Relaxed crystal structures

LaMg3InAs4 (P-42m), relaxed in r2SCAN+rVV10:
{"group": "P-42m", "cell": {"a": 6.361, "c": 6.293}, "sites": [["La", "1a", 0, 0, 0], ["Mg", "1b", 0.5, 0.5, 0.5], ["Mg", "2f", 0.5, 0, 0.5], ["In", "1d", 0.5, 0.5, 0], ["As", "4n", 0.2636, 0.2636, 0.2667]]}

LaMg3InAs4 (P3m1), relaxed in r2SCAN+rVV10:
{"group": "P3m1", "cell": {"a": 4.34, "c": 14.314}, "sites": [["La", "1a", 0, 0, 0], ["As", "1b", "1/3", "2/3", 0.1206], ["Mg", "1c", "2/3", "1/3", 0.1987], ["As", "1c", "2/3", "1/3", 0.3786], ["In", "1b", "1/3", "2/3", 0.4377], ["Mg", "1c", "2/3", "1/3", 0.645], ["As", "1b", "1/3", "2/3", 0.6236], ["Mg", "1b", "1/3", "2/3", 0.8022], ["As", "1c", "2/3", "1/3", 0.8703]]}

LaMg3InAs4 (P2/m), relaxed in r2SCAN+rVV10:
{"group": "P2/m", "cell": {"a": 7.531, "b": 4.343, "c": 14.281, "beta": 90.36}, "sites": [["La", "1a", 0, 0, 0], ["La", "1e", 0.5, 0.5, 0], ["As", "2m", 0.3357, 0, 0.1257], ["As", "2n", 0.8342, 0.5, 0.1244], ["Mg", "2m", 0.6704, 0, 0.1994], ["Mg", "2n", 0.1682, 0.5, 0.1963], ["As", "2m", 0.6677, 0, 0.3825], ["As", "2n", 0.1518, 0.5, 0.3778], ["In", "2m", 0.3326, 0, 0.4154], ["Mg", "2n", 0.8224, 0.5, 0.427]]}

LaMg3InAs4 (Pnma), relaxed in r2SCAN+rVV10:
{"group": "Pbnm", "cell": {"a": 7.168, "b": 15.08, "c": 8.771}, "sites": [["La", "4a", 0, 0, 0], ["As", "4c", 0.2416, 0.086, 0.25], ["As", "4c", 0.7515, 0.9125, 0.25], ["As", "8d", 0.2315, 0.34, -0.0052], ["In", "4c", 0.1329, 0.4146, 0.25], ["Mg", "4c", 0.8783, 0.5805, 0.25], ["Mg", "8d", 0.8594, 0.3195, -0.0023]]}

LaMg3InAs4 (P3m1), relaxed in r2SCAN+rVV10:
{"group": "P3m1", "cell": {"a": 4.295, "c": 111.038}, "sites": [["As", "1a", 0, 0, 0], ["La", "1c", "2/3", "1/3", 0.0179], ["As", "1b", "1/3", "2/3", 0.033], ["La", "1a", 0, 0, 0.05], ["As", "1c", "2/3", "1/3", 0.0657], ["La", "1b", "1/3", "2/3", 0.0823], ["As", "1a", 0, 0, 0.0983], ["La", "1c", "2/3", "1/3", 0.1148], ["As", "1b", "1/3", "2/3", 0.1308], ["La", "1a", 0, 0, 0.1474], ["As", "1c", "2/3", "1/3", 0.1634], ["La", "1b", "1/3", "2/3", 0.1799], ["As", "1a", 0, 0, 0.196], ["La", "1c", "2/3", "1/3", 0.2125], ["As", "1b", "1/3", "2/3", 0.2285], ["La", "1a", 0, 0, 0.2452], ["As", "1c", "2/3", "1/3", 0.261], ["Mg", "1b", "1/3", "2/3", 0.2709], ["As", "1b", "1/3", "2/3", 0.2942], ["In", "1a", 0, 0, 0.3023], ["As", "1a", 0, 0, 0.3261], ["In", "1c", "2/3", "1/3", 0.3341], ["As", "1c", "2/3", "1/3", 0.3579], ["In", "1b", "1/3", "2/3", 0.3658], ["As", "1b", "1/3", "2/3", 0.3896], ["In", "1a", 0, 0, 0.3975], ["As", "1a", 0, 0, 0.4213], ["In", "1c", "2/3", "1/3", 0.4292], ["As", "1c", "2/3", "1/3", 0.4529], ["In", "1b", "1/3", "2/3", 0.4609], ["As", "1b", "1/3", "2/3", 0.4846], ["In", "1a", 0, 0, 0.4926], ["As", "1a", 0, 0, 0.5164], ["In", "1b", "1/3", "2/3", 0.5246], ["As", "1b", "1/3", "2/3", 0.548], ["Mg", "1a", 0, 0, 0.5533], ["Mg", "1b", "1/3", "2/3", 0.5717], ["As", "1a", 0, 0, 0.5793], ["Mg", "1c", "2/3", "1/3", 0.5928], ["As", "1b", "1/3", "2/3", 0.6073], ["Mg", "1a", 0, 0, 0.6144], ["Mg", "1b", "1/3", "2/3", 0.6317], ["As", "1a", 0, 0, 0.6394], ["Mg", "1c", "2/3", "1/3", 0.653], ["As", "1b", "1/3", "2/3", 0.6674], ["Mg", "1a", 0, 0, 0.6746], ["Mg", "1b", "1/3", "2/3", 0.6918], ["As", "1a", 0, 0, 0.6996], ["Mg", "1c", "2/3", "1/3", 0.7131], ["As", "1b", "1/3", "2/3", 0.7275], ["Mg", "1a", 0, 0, 0.7347], ["Mg", "1b", "1/3", "2/3", 0.752], ["As", "1a", 0, 0, 0.7597], ["Mg", "1c", "2/3", "1/3", 0.7733], ["As", "1b", "1/3", "2/3", 0.7877], ["Mg", "1a", 0, 0, 0.7948], ["Mg", "1b", "1/3", "2/3", 0.8121], ["As", "1a", 0, 0, 0.8198], ["Mg", "1c", "2/3", "1/3", 0.8334], ["As", "1b", "1/3", "2/3", 0.8478], ["Mg", "1a", 0, 0, 0.8549], ["Mg", "1b", "1/3", "2/3", 0.8722], ["As", "1a", 0, 0, 0.8799], ["Mg", "1c", "2/3", "1/3", 0.8935], ["As", "1b", "1/3", "2/3", 0.9079], ["Mg", "1a", 0, 0, 0.9151], ["Mg", "1b", "1/3", "2/3", 0.9323], ["As", "1a", 0, 0, 0.94], ["Mg", "1c", "2/3", "1/3", 0.9536], ["As", "1b", "1/3", "2/3", 0.968], ["Mg", "1a", 0, 0, 0.9751], ["Mg", "1b", "1/3", "2/3", 0.9924]]}

LaMg3As3 (P63mc), relaxed in r2SCAN+rVV10:
{"group": "P6_3mc", "cell": {"a": 4.358, "c": 21.481}, "sites": [["La", "2a", 0, 0, 0], ["As", "2b", "1/3", "2/3", 0.0812], ["Mg", "2b", "1/3", "2/3", 0.6317], ["As", "2b", "1/3", "2/3", 0.7501], ["Mg", "2b", "1/3", "2/3", 0.261], ["Mg", "2b", "1/3", "2/3", 0.8686], ["As", "2b", "1/3", "2/3", 0.4152]]}

LaMg3InAs4 (P3m1), relaxed in r2SCAN+rVV10:
{"group": "P3m1", "cell": {"a": 4.342, "c": 114.106}, "sites": [["As", "1c", "2/3", "1/3", 0], ["La", "1a", 0, 0, 0.0165], ["As", "1b", "1/3", "2/3", 0.0316], ["Mg", "1c", "2/3", "1/3", 0.0413], ["As", "1c", "2/3", "1/3", 0.0635], ["Mg", "1b", "1/3", "2/3", 0.0662], ["Mg", "1c", "2/3", "1/3", 0.0859], ["As", "1b", "1/3", "2/3", 0.0945], ["La", "1a", 0, 0, 0.1107], ["As", "1c", "2/3", "1/3", 0.1259], ["Mg", "1b", "1/3", "2/3", 0.1356], ["As", "1b", "1/3", "2/3", 0.1578], ["Mg", "1c", "2/3", "1/3", 0.1605], ["Mg", "1b", "1/3", "2/3", 0.1802], ["As", "1c", "2/3", "1/3", 0.1888], ["La", "1a", 0, 0, 0.205], ["As", "1b", "1/3", "2/3", 0.2202], ["Mg", "1c", "2/3", "1/3", 0.2299], ["As", "1c", "2/3", "1/3", 0.2521], ["Mg", "1b", "1/3", "2/3", 0.2548], ["Mg", "1c", "2/3", "1/3", 0.2745], ["As", "1b", "1/3", "2/3", 0.2831], ["La", "1a", 0, 0, 0.2993], ["As", "1c", "2/3", "1/3", 0.3145], ["Mg", "1b", "1/3", "2/3", 0.3243], ["As", "1b", "1/3", "2/3", 0.3465], ["Mg", "1c", "2/3", "1/3", 0.3491], ["Mg", "1b", "1/3", "2/3", 0.3688], ["As", "1c", "2/3", "1/3", 0.3775], ["La", "1a", 0, 0, 0.3936], ["As", "1b", "1/3", "2/3", 0.4088], ["Mg", "1c", "2/3", "1/3", 0.4186], ["As", "1c", "2/3", "1/3", 0.4408], ["Mg", "1b", "1/3", "2/3", 0.4435], ["Mg", "1c", "2/3", "1/3", 0.4631], ["As", "1b", "1/3", "2/3", 0.4718], ["La", "1a", 0, 0, 0.488], ["As", "1c", "2/3", "1/3", 0.5032], ["Mg", "1b", "1/3", "2/3", 0.5129], ["As", "1b", "1/3", "2/3", 0.5351], ["Mg", "1c", "2/3", "1/3", 0.5378], ["Mg", "1b", "1/3", "2/3", 0.5575], ["As", "1c", "2/3", "1/3", 0.5661], ["La", "1a", 0, 0, 0.5823], ["As", "1b", "1/3", "2/3", 0.5975], ["Mg", "1c", "2/3", "1/3", 0.6072], ["As", "1c", "2/3", "1/3", 0.6294], ["Mg", "1b", "1/3", "2/3", 0.6322], ["Mg", "1c", "2/3", "1/3", 0.6518], ["As", "1b", "1/3", "2/3", 0.6604], ["La", "1a", 0, 0, 0.6766], ["As", "1c", "2/3", "1/3", 0.6918], ["Mg", "1b", "1/3", "2/3", 0.7015], ["As", "1b", "1/3", "2/3", 0.7242], ["In", "1c", "2/3", "1/3", 0.7317], ["As", "1c", "2/3", "1/3", 0.7551], ["In", "1b", "1/3", "2/3", 0.7625], ["As", "1b", "1/3", "2/3", 0.7857], ["In", "1a", 0, 0, 0.7931], ["As", "1a", 0, 0, 0.8163], ["In", "1c", "2/3", "1/3", 0.8237], ["As", "1c", "2/3", "1/3", 0.8469], ["In", "1b", "1/3", "2/3", 0.8543], ["As", "1b", "1/3", "2/3", 0.8776], ["In", "1a", 0, 0, 0.8849], ["As", "1a", 0, 0, 0.9082], ["In", "1c", "2/3", "1/3", 0.9155], ["As", "1c", "2/3", "1/3", 0.9388], ["In", "1b", "1/3", "2/3", 0.9462], ["As", "1b", "1/3", "2/3", 0.9694], ["Mg", "1c", "2/3", "1/3", 0.9729], ["Mg", "1b", "1/3", "2/3", 0.9919]]}

LaMg3As3 (Pnnm), relaxed in r2SCAN+rVV10:
{"group": "Pnnm", "cell": {"a": 7.549, "b": 21.482, "c": 4.358}, "sites": [["La", "2a", 0, 0, 0], ["La", "2c", 0, 0.5, 0], ["As", "4g", 0.3325, 0.0814, 0], ["As", "4g", 0.3342, 0.4153, 0], ["Mg", "4g", 0.6615, 0.1312, 0], ["Mg", "4g", 0.672, 0.368, 0], ["As", "4g", 0.6668, 0.2497, 0], ["Mg", "4g", 0.3335, 0.2589, 0]]}

Mg3As2 (P63/mmc), relaxed in r2SCAN+rVV10:
{"group": "P6_3/mmc", "cell": {"a": 4.34, "c": 14.564}, "sites": [["As", "2a", 0, 0, 0], ["As", "2c", "1/3", "2/3", 0.25], ["Mg", "2b", 0, 0, 0.25], ["Mg", "4f", "1/3", "2/3", 0.0754]]}

LaMg3InAs4 (P63mc), relaxed in r2SCAN+rVV10:
{"group": "P6_3mc", "cell": {"a": 4.341, "c": 28.607}, "sites": [["La", "2b", "1/3", "2/3", 0], ["As", "2b", "1/3", "2/3", 0.5604], ["Mg", "2a", 0, 0, 0.0993], ["As", "2a", 0, 0, 0.1892], ["In", "2b", "1/3", "2/3", 0.2188], ["As", "2b", "1/3", "2/3", 0.3117], ["Mg", "2a", 0, 0, 0.3224], ["Mg", "2b", "1/3", "2/3", 0.4011], ["As", "2a", 0, 0, 0.4351]]}

LaMg3InAs4 (R3m), relaxed in r2SCAN+rVV10:
{"group": "R3m", "cell": {"a": 4.342, "c": 85.671}, "sites": [["La", "3a", 0, 0, 0], ["La", "3a", 0, 0, 0.1256], ["Mg", "3a", 0, 0, 0.2744], ["Mg", "3a", 0, 0, 0.3666], ["Mg", "3a", 0, 0, 0.4259], ["Mg", "3a", 0, 0, 0.6336], ["Mg", "3a", 0, 0, 0.7335], ["Mg", "3a", 0, 0, 0.8254], ["In", "3a", 0, 0, 0.1985], ["In", "3a", 0, 0, 0.5727], ["As", "3a", 0, 0, 0.2296], ["As", "3a", 0, 0, 0.3116], ["As", "3a", 0, 0, 0.3961], ["As", "3a", 0, 0, 0.479], ["As", "3a", 0, 0, 0.6038], ["As", "3a", 0, 0, 0.6867], ["As", "3a", 0, 0, 0.7705], ["As", "3a", 0, 0, 0.8554]]}
